Relaxed structures: CaCd on amorphous ZrO2

The learned potential PET-MAD made the oxide and the electrode by melting and quenching. DFT then relaxed the atoms toward forces of 0.1 eV/Å.

A periodic stack of oxide and electrode (Ca19Cd18O84Zr42), relaxed in r2SCAN:
163
Lattice="10.5 0 0 0 10.5 0 0 0 24.9256" pbc="T T T"
Zr 3.316 2.478 0.006
O 6.451 5.654 0.087
Zr 0.874 6.128 0.355
Zr 9.217 9.448 0.771
Zr 9.986 2.49 0.903
O 7.816 7.836 0.879
O 3.327 0.516 0.992
Zr 6.737 1.381 1.093
O 5.136 2.964 1.197
O 0.283 4.405 1.175
O 0.132 7.888 1.179
O 0.11 0.483 1.415
O 7.887 3.118 1.454
O 4.914 8.216 1.482
O 7.524 10.107 1.785
Zr 6.569 4.684 1.854
O 4.591 5.625 1.882
O 2.495 2.848 1.989
O 1.909 6.159 2.235
Zr 1.874 0.202 2.406
O 2.429 8.789 2.409
Zr 6.754 8.27 2.545
O 5.697 1.14 2.909
Zr 3.696 7.217 2.92
O 10.282 2.722 3.017
O 7.334 6.232 2.979
Zr 4.228 2.716 3.154
Zr 1.202 4.263 3.15
Zr 0.662 7.762 3.242
O 9.061 8.23 3.284
O 5.873 3.967 3.662
O 10.412 5.841 3.761
O 2.924 1.09 3.943
O 0.598 9.783 3.906
O 8.489 0.993 4.042
O 3.105 4.265 4.12
O 5.231 7.658 4.104
O 7.129 9.289 4.415
Zr 8.652 6.371 4.577
O 2.294 7.378 4.627
Zr 6.521 0.802 4.709
Zr 9.276 9.744 4.861
Zr 9.519 2.581 5.013
O 8.333 4.365 4.992
O 4.892 2.255 5.212
O 0.836 3.608 5.167
Zr 6.323 3.883 5.64
O 9.815 7.818 5.672
Zr 3.392 0.732 5.851
O 5.146 10.248 5.88
O 7.365 2.18 6
Zr 5.952 8.339 5.994
Zr 2.72 4.071 6.115
O 7.229 6.732 6.138
O 9.966 0.947 6.2
O 4.703 4.627 6.548
Zr 2.33 7.716 6.621
O 2.26 9.812 6.675
O 2.592 2.209 6.942
O 4.252 7.571 6.886
O 2.006 5.655 7.077
Ca 8.878 7.673 7.718
Ca 8.076 1.062 7.814
Ca 0.969 0.871 7.952
Ca 5.392 5.978 8.176
Cd 8.699 4.193 8.289
Ca 1.267 5.301 9.147
Cd 6.359 9.184 9.174
Cd 0.978 8.35 9.657
Cd 6.262 3.139 9.751
Cd 4.195 0.852 10.121
Cd 9.306 9.922 10.433
Cd 8.892 6.12 10.533
Cd 3.999 4.627 10.735
Cd 2.021 2.568 10.971
Ca 9.421 2.794 10.994
Ca 3.941 8.025 11.072
Cd 7.39 8.106 11.868
Ca 6.721 0.672 12.009
Ca 6.531 5.056 12.607
Ca 1.143 10.466 12.748
Cd 2.66 5.415 13.137
Ca 10.138 7.032 13.4
Ca 3.971 2.516 13.508
Cd 0.716 3.048 13.751
Cd 8.303 2.675 14.067
Cd 2.88 8.02 14.06
Cd 8.763 10.264 14.631
Ca 5.948 8.521 14.8
Cd 3.424 10.497 15.429
Cd 0.892 5.088 15.828
Ca 4.171 5.558 16.052
Ca 7.938 5.077 16.329
Cd 2.859 2.661 16.382
Ca 6.27 1.76 16.518
Ca 1.693 8.262 16.931
Ca 9.977 1.932 16.982
Ca 8.603 8.555 17.562
O 6.665 3.698 17.76
O 4.598 5.471 18.241
O 8.317 6.331 18.243
O 5.307 1.049 18.434
O 0.076 8.104 18.458
O 7.987 1.548 18.571
O 9.831 3.732 18.661
O 0.441 1.137 18.807
Zr 6.329 6.733 18.821
O 6.694 8.818 18.757
O 2.408 9.331 18.79
Zr 10.422 5.948 18.867
Zr 4.899 3.48 18.989
O 3.091 2.357 19.194
Zr 3.557 0.361 19.319
Zr 7.981 3.411 19.414
O 1.626 4.761 19.353
Zr 6.874 0.191 19.592
Zr 3.171 6.188 19.565
Zr 0.549 9.774 19.638
Zr 1.174 2.835 19.767
O 8.898 9.799 19.8
O 6.599 4.945 20.058
O 4.776 7.447 20.057
O 6.035 2.51 20.547
O 4.015 4.457 20.639
O 4.984 10.297 20.736
O 1.973 0.54 20.817
O 9.92 5.861 20.762
O 8.813 3.256 21.314
O 2.512 6.528 21.409
O 0.275 8.663 21.401
O 7.32 0.371 21.764
O 1.373 3.211 21.755
Zr 5.252 8.425 21.822
Zr 8.837 9.348 21.819
O 7.3 7.992 21.922
Zr 5.951 4.305 21.989
O 9.947 0.648 22.208
Zr 2.785 4.639 22.43
Zr 5.316 1.181 22.498
Zr 9.621 4.949 22.535
O 3.389 8.776 22.499
O 7.599 5.38 22.63
Zr 1.661 7.874 22.748
Zr 1.411 0.86 22.838
O 4.724 5.718 22.814
Zr 8.508 1.942 22.891
O 4.192 3.067 22.891
O 6.672 2.707 23.178
O 1.069 5.725 23.198
O 3.425 0.837 23.378
O 8.883 8.914 23.801
O 1.295 9.65 23.789
O 9.563 3.34 23.875
Zr 7.592 7.087 23.932
O 5.475 7.992 23.9
O 9.454 6.262 24.176
O 5.685 0.569 24.526
O 1.34 2.134 24.487
Zr 4.079 9.585 24.458
O 3.017 4.64 24.576
O 2.669 7.357 24.61
Zr 4.444 6.263 24.836
O 8.591 1.071 24.852

A periodic stack of oxide and electrode (Ca19Cd18O84Zr42), relaxed in r2SCAN:
163
Lattice="10.5 0 0 0 10.5 0 0 0 24.3054" pbc="T T T"
O 2.78 9.042 0.025
O 5.593 10.037 0.102
Zr 6.824 1.317 0.203
Zr 6.759 5.802 0.194
Zr 1.76 3.517 0.444
O 2.586 1.542 0.68
Zr 9.106 3.567 0.874
Zr 9.165 9.123 1.007
O 0.147 4.969 1.319
O 0.165 2.384 1.376
O 3.146 6.889 1.449
O 0.246 7.466 1.48
O 5.202 1.637 1.578
O 0.472 9.979 1.647
O 8.137 5.355 1.832
O 7.501 2.81 1.871
O 5.623 5.223 1.888
Zr 1.988 8.653 1.899
O 3.1 3.771 1.976
O 8.602 0.262 2.262
Zr 3.523 1.756 2.591
O 8.426 8.001 2.668
O 3.193 10.163 2.688
Zr 3.747 5.555 2.829
Zr 9.7 6.347 2.825
Zr 10.433 0.986 2.916
Zr 6.695 0.985 3.094
Zr 6.959 4.465 3.342
O 5.939 9.518 3.265
O 1.691 2.109 3.812
O 2.28 8.042 3.839
O 1.945 5.177 3.991
O 4.583 7.016 4.033
O 9.511 2.29 4.135
O 9.348 4.769 4.114
O 4.652 1.33 4.284
Zr 4.165 9.067 4.276
O 6.953 2.71 4.429
O 5.048 4.493 4.355
Zr 7.372 8.52 4.39
O 10.137 7.203 4.63
O 0.5 10.395 4.643
O 7.217 6.181 4.701
Zr 0.53 3.687 4.79
O 7.829 10.477 4.866
Zr 1.632 6.763 5.368
Zr 2.056 1.023 5.72
Zr 5.144 2.796 5.703
O 5.718 8.45 5.717
Zr 8.474 2.009 5.896
Zr 5.324 6.264 5.882
O 3.254 9.888 5.864
Zr 8.919 5.928 6.102
Zr 10.042 9.394 6.096
O 3.174 2.686 6.234
O 0.542 5.204 6.237
O 0.372 2.349 6.334
O 8.371 8.159 6.262
O 8.425 3.95 6.539
O 3.344 6.587 6.539
O 0.937 8.097 6.728
O 6.541 1.868 6.856
O 5.189 4.489 6.96
O 9.02 0.437 7.126
Ca 6.832 10.001 7.182
Ca 2.931 4.458 7.701
Ca 2.804 8.677 7.78
Ca 6.923 3.911 8.299
Ca 0.115 1.283 8.463
Cd 7.342 7.014 8.723
Cd 9.998 4.981 9.191
Cd 3.291 1.096 9.38
Cd 10.261 7.882 9.447
Cd 5.255 9.07 9.77
Cd 6.196 1.314 10.051
Cd 2.134 6.176 10.444
Cd 4.477 3.599 10.651
Cd 8.884 2.712 10.888
Ca 1.497 3.271 11.275
Ca 8.056 9.522 11.308
Ca 1.992 9.293 11.484
Ca 5.048 6.542 11.666
Ca 8.917 5.638 12.407
Cd 5.038 10.206 12.453
Ca 6.579 2.61 12.926
Cd 1.468 6.431 13.3
Cd 2.903 1.286 13.408
Cd 3.834 3.972 13.504
Ca 10.17 1.304 13.576
Cd 9.891 8.47 13.665
Cd 6.414 5.404 14.648
Cd 7.888 10.235 14.852
Ca 5.487 8.506 14.979
Cd 8.74 3.686 15.141
Cd 3.615 6.245 15.08
Ca 1.949 9.091 15.425
Ca 5.113 1.238 15.935
Ca 1.733 3.53 15.974
Ca 8.752 7.055 16.526
O 4.869 9.633 16.949
O 0.646 5.039 17.236
Ca 9.351 1.27 17.346
O 1.695 8.201 17.541
O 8.826 9.221 17.597
O 3.381 4.468 17.675
Ca 5.437 5.806 17.714
O 5.561 2.26 17.806
Zr 2.212 6.154 17.882
Zr 6.793 9.47 17.956
O 8.731 3.372 18.238
O 7.043 7.368 18.475
Zr 0.026 8.92 18.592
Zr 3.411 9.316 18.562
O 9.755 6.795 18.653
O 7.528 0.684 18.927
Zr 3.946 2.944 18.906
O 3.847 7.192 18.882
Zr 10.222 4.595 19.014
O 10.247 0.55 19.232
Zr 7.002 2.842 19.186
O 3.46 0.806 19.334
O 5.669 4.374 19.412
O 5.412 9.294 19.533
O 1.549 5.562 19.725
O 1.602 9.466 19.895
Zr 8.179 6.999 20.109
Zr 1.519 1.09 20.361
O 5.371 2.205 20.55
O 8.539 5.035 20.459
O 9.357 8.715 20.514
O 3.002 3.374 20.68
O 0.259 3.462 20.718
Zr 8.726 0.361 20.759
Zr 4.537 7.541 20.796
O 8.182 2.314 20.902
Zr 4.893 0.226 20.953
O 6.651 7.413 21.389
O 6.955 10.249 21.577
Zr 1.832 4.84 21.675
O 0.061 0.282 21.752
O 3.9 5.745 21.841
O 2.504 7.84 21.848
Zr 0.677 8.655 21.764
O 2.966 0.602 21.948
O 0.075 6.496 21.864
Zr 9.114 3.73 22.027
Zr 4.726 3.538 22.105
O 4.705 9.062 22.269
O 5.175 1.692 23.058
Zr 6.652 8.825 23.134
O 3.02 3.59 23.185
O 0.346 3.903 23.2
O 6.123 4.422 23.206
O 8.408 2.509 23.593
O 8.665 5.111 23.624
Zr 3.401 7.189 23.623
O 10.402 8.477 23.581
O 1.868 5.833 23.71
Zr 3.74 0.338 23.837
Zr 10.349 6.366 23.88
O 5.41 7.167 23.959
O 8.077 10.171 23.976
O 8.002 7.544 24.256

A periodic stack of oxide and electrode (Ca19Cd18O84Zr42), relaxed in r2SCAN:
163
Lattice="10.5 0 0 0 10.5 0 0 0 25.3346" pbc="T T T"
Zr 3.887 0.292 0.054
O 2.37 1.962 0.132
Zr 7.143 1.986 0.237
O 8.836 3.263 0.345
Zr 3.66 3.76 0.352
Zr 7.047 9.27 0.377
O 5.05 2.182 0.473
O 5.323 5.001 0.499
O 1.113 7.775 0.773
O 0.39 0.496 1.05
O 2.258 5.099 0.98
O 8.144 0.442 1.189
O 9.28 8.715 1.299
O 2.751 9.919 1.436
O 5.498 10.46 1.493
O 7.719 5.492 1.808
Zr 5.678 6.566 1.769
O 0.509 2.95 1.912
O 10.272 5.517 1.883
O 4.215 7.888 1.931
O 6.983 2.759 2.134
Zr 2.114 1.253 2.303
O 3.287 3.196 2.419
O 6.834 8.236 2.373
Zr 2.06 8.279 2.454
Zr 9.55 0.099 2.615
Zr 8.87 3.696 2.572
Zr 8.975 7.107 2.558
Zr 5.131 1.851 2.708
Zr 1.635 4.546 2.952
O 2.402 6.412 3.292
Zr 5.112 9.336 3.264
O 1.107 9.996 3.371
O 3.749 0.484 3.611
O 9.328 1.762 3.733
O 5.394 6.043 3.705
O 0.13 7.59 3.656
O 6.378 0.444 3.854
O 8.826 9.471 4.144
O 10.396 4.212 4.255
O 3.402 8.592 4.309
O 1.839 1.965 4.413
O 7.768 3.982 4.353
O 8.255 6.729 4.504
O 4.989 2.882 4.557
O 2.525 4.701 5.046
O 6.005 8.694 5.126
Zr 2.332 10.256 5.181
Zr 2.863 6.738 5.287
Zr 6.28 6.668 5.274
Zr 7.372 10.137 5.443
Zr 0.05 2.138 5.458
Zr 10.108 8.404 5.51
Zr 9.1 5.076 5.643
O 0.316 0.148 5.837
Zr 6.531 3.151 5.761
Zr 3.204 2.921 5.858
O 1.63 8.304 5.981
O 3.437 0.875 6.407
O 4.518 6.471 6.35
O 6.872 1.305 6.499
O 7.018 5.155 6.543
O 9.268 3.296 6.64
O 9.941 6.619 6.62
O 8.475 8.929 6.689
O 1.427 2.845 6.861
O 4.84 3.3 7.098
Ca 5.064 1.063 7.961
Ca 5.235 5.227 8.22
Ca 8.871 7.652 8.521
Ca 0.126 3.401 8.583
Cd 1.522 8.953 8.903
Cd 4.165 8.166 9.464
Cd 7.977 1.88 9.74
Cd 10.002 10.418 10.367
Ca 2.676 0.889 10.879
Cd 6.31 6.664 10.939
Cd 5.565 2.386 11.049
Cd 8.946 5.239 10.992
Ca 6.449 9.78 10.997
Ca 1.492 6.568 11.057
Cd 0.789 3.357 11.869
Cd 9.026 8.143 12.155
Cd 3.969 8.557 12.553
Cd 7.014 4.14 12.935
Ca 3.783 4.315 12.854
Ca 8.78 1.273 13.138
Ca 1.219 9.65 13.65
Ca 4.726 0.941 14.163
Ca 10.011 5.402 14.201
Ca 6.416 7.091 14.185
Cd 2.481 6.793 14.302
Cd 1.412 2.349 14.614
Cd 9.149 8.537 14.977
Cd 4.105 8.717 15.818
Cd 9.866 0.75 16.121
Ca 7.123 3.429 16.137
Ca 2.431 4.841 16.832
Ca 7.087 9.876 16.891
Cd 8.399 6.341 16.966
Ca 1.01 8.166 17.155
Cd 10.189 3.345 17.389
Ca 2.067 1.148 17.768
Ca 5.462 6.718 17.943
O 6.481 3.419 18.238
O 1.499 6.288 18.338
O 4.258 1.2 18.589
O 3.934 4.846 18.656
O 2.208 9.489 18.741
O 6.404 9.156 18.929
O 10.009 8.2 19.04
Zr 4.342 9.641 19.06
Zr 4.792 3.052 19.228
Zr 7.611 4.736 19.408
O 4.227 7.602 19.681
Zr 10.385 6.184 19.771
Zr 2.841 6.192 19.875
Zr 8.014 8.138 19.908
O 1.314 1.162 20.025
O 6.62 6.453 20.065
Zr 0.643 9.565 20.111
O 9.339 4.424 20.324
Zr 0.218 2.904 20.566
O 6.152 3.791 20.804
O 1.361 4.766 20.804
O 1.479 7.559 20.866
O 9.147 9.755 20.996
O 4.174 10.233 20.974
O 3.866 2.636 21.063
O 9.183 6.991 21.331
O 9.253 2.031 21.543
O 3.859 5.522 21.575
Zr 2.675 1.042 21.752
O 6.558 1.034 21.8
Zr 5.517 6.695 21.77
O 6.855 8.458 21.944
O 1.473 9.892 21.907
O 1.444 2.551 22.291
Zr 5.554 2.727 22.424
Zr 8.532 0.51 22.486
O 4.204 8.093 22.533
Zr 2.352 4.412 22.648
Zr 5.447 9.886 22.67
Zr 2.162 8.127 22.872
O 6.872 5.95 23.057
Zr 8.574 7.34 23.157
O 4.176 0.996 23.255
O 3.96 3.7 23.635
O 2.191 6.19 23.673
O 0.185 7.763 23.673
O 6.81 3.344 23.938
O 10.014 0.856 24
O 8.61 9.153 24.074
O 6.973 0.489 24.152
O 0.919 4.066 24.269
O 2.108 9.581 24.293
O 9.193 5.856 24.479
O 5.219 9.308 24.605
Zr 7.359 5.099 24.972
Zr 0.075 9.442 24.978
Zr 0.294 2.367 25.194
Zr 0.686 5.994 25.178
O 6.924 7.223 25.33

A periodic stack of oxide and electrode (Ca19Cd18O84Zr42), relaxed in r2SCAN:
163
Lattice="10.5 0 0 0 10.5 0 0 0 24.3355" pbc="T T T"
O 5.837 3.743 0.058
Zr 7.621 4.859 0.092
Zr 7.201 8.51 0.108
O 8.186 10.296 0.083
O 8.537 2.782 0.163
Zr 4.385 5.49 0.27
Zr 3.861 9.088 0.279
Zr 6.727 1.329 0.367
O 0.011 1.128 0.974
O 0.456 3.733 1.123
O 3.519 7.138 1.193
O 8.288 7.058 1.228
O 10.252 9.031 1.434
O 0.511 6.458 1.542
O 4.979 1.326 1.607
O 3.232 4.214 1.609
O 5.562 8.726 1.683
O 2.658 9.765 1.721
O 5.599 5.796 2.002
O 8.072 4.344 2.082
Zr 9.293 2.576 2.156
O 7.559 1.501 2.309
Zr 0.928 10.385 2.477
Zr 1.337 4.862 2.584
Zr 9.544 7.564 2.739
Zr 3.842 2.43 2.781
Zr 4.568 7.351 2.944
Zr 6.303 10.437 3.005
O 2.1 1.502 3.268
Zr 6.812 4.99 3.484
O 10.058 1.146 3.62
O 10.36 3.73 3.587
O 7.911 9.061 3.669
O 2.848 6.522 3.809
O 5.209 3.643 3.877
O 0.219 6.219 3.998
O 8.143 6.486 4.028
O 0.25 9.006 4.074
O 4.859 1.113 4.23
O 5.093 8.929 4.193
O 2.423 3.885 4.258
O 5.475 6.281 4.664
O 7.465 0.926 4.916
Zr 0.859 2.388 4.927
Zr 9.123 10.333 5.035
O 7.649 3.928 5.05
Zr 3.841 4.991 5.23
Zr 1.551 7.375 5.283
Zr 6.184 2.419 5.44
Zr 6.922 7.882 5.39
Zr 9.406 5.331 5.471
Zr 4.286 10.172 5.743
O 2.552 8.993 6.053
O 10.411 0.963 6.206
O 10.473 3.757 6.194
O 2.858 6.207 6.436
O 0.021 6.807 6.442
O 8.279 9.08 6.43
O 4.992 3.921 6.548
O 7.811 6.359 6.561
O 5.49 8.663 6.692
O 5.361 1.065 6.784
Ca 1.404 10.382 7.539
Ca 6.601 4.982 7.878
Ca 9.742 2.603 7.985
Ca 3.818 7.609 7.974
Ca 6.689 10.159 8.04
Ca 4.023 2.48 8.093
Ca 9.169 7.536 8.068
Cd 3.858 10.302 9.702
Cd 6.932 2.378 9.888
Cd 9.343 10.38 9.905
Cd 1.113 8.536 10.178
Cd 1.435 1.649 10.262
Cd 6.545 7.496 10.268
Cd 4.482 5.164 10.383
Cd 8.692 5.064 10.466
Ca 1.315 5.138 10.852
Cd 6.598 10.315 11.416
Ca 3.605 8.167 12.041
Ca 9.355 2.075 12.234
Ca 3.942 1.941 12.262
Ca 9.29 8.35 12.597
Cd 1.291 0.031 12.707
Ca 6.519 4.226 12.694
Cd 6.432 7.301 13.151
Cd 3.707 5.234 13.366
Cd 9.351 5.209 13.545
Cd 1.33 6.686 13.847
Cd 5.389 9.935 13.986
Cd 10.09 0.197 15.332
Ca 7.155 1.644 15.45
Ca 0.954 3.287 15.372
Cd 4.335 3.374 15.457
Ca 2.934 0.454 15.647
Cd 7.474 8.827 15.552
Ca 6.879 5.59 15.799
Ca 3.927 7.471 15.838
Ca 10.084 7.547 16.419
O 5.294 6.43 17.229
O 0.788 2.659 17.603
O 7.091 1.623 17.689
O 2.907 0.468 17.914
O 7.587 5.287 17.945
O 0.525 9.04 17.95
O 0.289 6.082 18.085
O 3.07 7.693 18.097
Zr 0.607 0.578 18.259
Zr 7.604 10.185 18.265
O 5.806 9.002 18.426
Zr 6.878 3.446 18.511
O 4.859 3.761 18.456
Zr 3.914 5.726 18.612
Zr 6.847 7.074 18.626
Zr 0.259 4.197 18.779
Zr 3.297 2.369 18.9
O 2.367 4.323 19.07
O 8.407 8.376 19.061
Zr 3.92 9.449 19.073
O 9.322 0.677 19.231
Zr 1.121 7.635 19.206
O 8.873 3.596 19.571
O 5.419 6.116 19.909
O 1.627 1.71 19.991
O 4.231 0.684 20.243
O 2.163 9.245 20.205
O 6.574 2.743 20.386
O 2.705 6.562 20.402
O 7.104 10.355 20.386
O 0.411 4.838 20.748
Zr 8.366 1.524 20.915
O 3.703 3.148 20.886
O 7.823 6.559 20.883
O 0.079 7.789 20.942
O 4.639 8.555 20.903
Zr 8.667 8.59 21.137
Zr 2.391 4.744 21.421
Zr 8.909 4.836 21.351
Zr 5.671 6.886 21.83
Zr 2.608 1.385 21.858
Zr 2.509 8.122 21.923
Zr 5.492 10.374 21.868
O 9.297 10.383 21.904
O 9.485 2.824 22.005
Zr 5.507 3.222 22.117
O 6.826 8.593 22.311
O 7.207 4.429 22.371
O 6.885 1.438 22.503
O 4.391 5.045 22.48
O 1.867 3.251 22.747
O 3.299 9.976 22.673
O 4.439 1.663 22.819
O 1.764 6.147 22.893
O 0.943 0.931 22.983
O 4.112 7.511 23.166
O 9.162 8.115 23.275
O 9.481 5.246 23.364
O 1.253 8.623 23.531
Zr 0.128 2.712 23.694
Zr 10.137 10.019 23.79
O 6.334 6.454 23.854
Zr 0.198 6.854 23.943
O 5.604 10.012 23.934

A periodic stack of oxide and electrode (Ca19Cd18O84Zr42), relaxed in r2SCAN:
163
Lattice="10.5 0 0 0 10.5 0 0 0 24.8876" pbc="T T T"
Zr 1.8 7.622 0.228
Zr 1.92 2.519 0.323
Zr 9.557 0.026 0.395
Zr 7.414 3.299 0.401
Zr 9.703 5.415 0.689
O 0.545 9.22 0.906
O 3.255 3.901 1.004
O 5.731 9.894 1.018
O 8.299 1.424 1.143
O 3.523 6.455 1.125
O 3.177 1.117 1.224
O 0.509 1.31 1.327
O 3.033 8.926 1.285
O 5.85 4.51 1.399
O 6.111 7.298 1.375
O 5.822 1.922 1.452
O 0.714 3.961 1.562
O 0.921 6.536 1.718
O 8.489 9.471 2.02
O 8.93 6.697 2.147
O 8.548 3.952 2.163
Zr 1.83 10.383 2.18
Zr 6.967 0.31 2.318
Zr 2.313 5.194 2.371
Zr 4.471 8.041 2.482
Zr 7.131 5.805 2.581
Zr 5.265 3.143 2.993
Zr 10.107 3.122 3.196
Zr 9.311 8.189 3.508
O 2.895 6.943 3.582
O 5.819 9.334 3.561
O 3.781 4.437 3.748
O 0.538 9.491 3.702
O 1.305 1.656 3.755
O 3.896 1.884 3.845
O 5.457 6.709 3.766
O 3.128 9.685 3.77
O 6.334 1.39 3.985
O 6.53 4.284 4.04
O 9.128 1.471 4.154
O 1.262 4.299 4.169
O 7.901 6.77 4.444
Zr 4.612 0.205 4.803
O 9.321 4.233 4.801
O 8.316 9.273 4.972
O 0.083 7.448 5.093
Zr 2.107 8.256 5.058
Zr 0.29 0.596 5.167
Zr 2.661 2.824 5.17
Zr 4.158 5.904 5.224
Zr 6.445 8.099 5.31
Zr 0.255 5.518 5.589
O 4.24 8.202 5.588
Zr 7.688 1.022 5.663
Zr 7.605 4.769 5.816
O 2.288 6.361 6.061
O 6.148 10.25 6.089
O 3.733 1.266 6.322
O 1.125 2.108 6.319
O 5.983 6.096 6.32
O 1.325 9.683 6.299
O 7.142 2.818 6.396
O 3.739 4.128 6.405
O 9.367 0.636 6.721
Ca 9.575 8.759 7.102
Ca 5.173 2.675 7.644
Ca 2.512 0.145 8
Ca 10.082 2.482 7.976
Ca 2.477 5.262 8.179
Cd 9.499 5.619 8.278
Ca 6.407 6.486 8.525
Cd 5.801 9.625 8.543
Cd 1.137 7.915 9.46
Cd 7.801 0.709 9.873
Cd 2.023 2.529 10.386
Cd 0.045 0.185 10.486
Cd 4.8 4.672 10.63
Cd 0.344 5.085 10.825
Ca 4.052 8.071 10.876
Ca 4.956 1.369 11.088
Ca 7.89 3.857 11.052
Ca 8.893 7.846 11.081
Cd 1.271 7.356 12.367
Cd 0.2 2.753 12.686
Ca 1.867 0.025 13.088
Ca 8.43 0.409 13.147
Ca 2.774 4.572 13.097
Cd 5.216 9.788 13.53
Ca 6.058 6.492 13.563
Cd 5.99 3.067 13.712
Cd 9.394 5.651 13.733
Cd 3.141 7.695 14.586
Cd 10.294 8.383 14.636
Cd 1.345 2.767 15.483
Cd 7.367 4.747 15.84
Cd 10.313 0.398 16.009
Ca 3.596 0.14 16.425
Ca 7.141 1.462 16.413
Ca 4.273 4.076 16.514
Ca 1.179 6.414 16.881
Ca 8.233 7.604 17.193
O 2.19 0.28 18.17
Zr 1.65 2.24 18.495
O 9.952 6.754 18.501
O 2.455 7.486 18.463
O 7.162 1.249 18.561
O 4.48 5.066 18.557
O 1.568 4.734 18.65
O 6.637 7.112 18.749
O 4.732 9.847 18.85
O 8.333 4.351 19.05
O 10.293 2.764 19.176
Zr 6.425 5.122 19.152
Zr 2.748 9.252 19.375
Zr 5.204 1.35 19.623
Zr 10.202 4.944 19.603
O 3.228 2.267 19.746
Zr 8.324 2.329 19.74
Zr 3.01 5.892 19.65
O 8.245 8.963 19.836
O 6.252 3.102 19.985
Zr 6.094 8.634 19.951
O 0.831 9.445 20.116
Zr 9.935 7.966 20.234
O 4.192 7.642 20.602
O 6.378 0.033 20.823
O 1.132 6.58 20.777
O 8.966 6.31 21.081
O 9.132 1.053 21.215
O 6.149 5.369 21.169
O 2.852 4.662 21.261
O 3.046 9.875 21.329
O 1.209 1.673 21.536
O 0.055 4.241 21.464
O 4.79 1.897 21.65
O 8.12 3.207 21.764
Zr 2.952 2.68 21.904
O 6.838 8.195 21.928
Zr 8.076 9.977 21.912
O 9.846 8.95 22.112
Zr 1.051 10.203 22.075
Zr 6.094 3.389 22.179
Zr 1.349 5.497 22.526
Zr 7.498 6.295 22.476
Zr 9.968 2.642 22.585
Zr 3.825 8.313 22.586
O 4.284 3.947 23.241
O 2.002 8.909 23.403
O 1.412 3.556 23.455
O 2.923 6.541 23.485
O 10.424 0.83 23.604
O 5.369 7.035 23.609
O 4.978 9.643 23.563
O 3.056 1.518 23.69
O 6.689 4.73 23.737
O 6.335 2.054 23.845
O 7.954 9.918 23.976
O 0.344 6.327 24.066
O 8.094 7.067 24.224
O 9.245 3.663 24.309
Zr 4.799 0.91 24.635
Zr 4.681 5.319 24.596
Zr 6.587 8.409 24.583
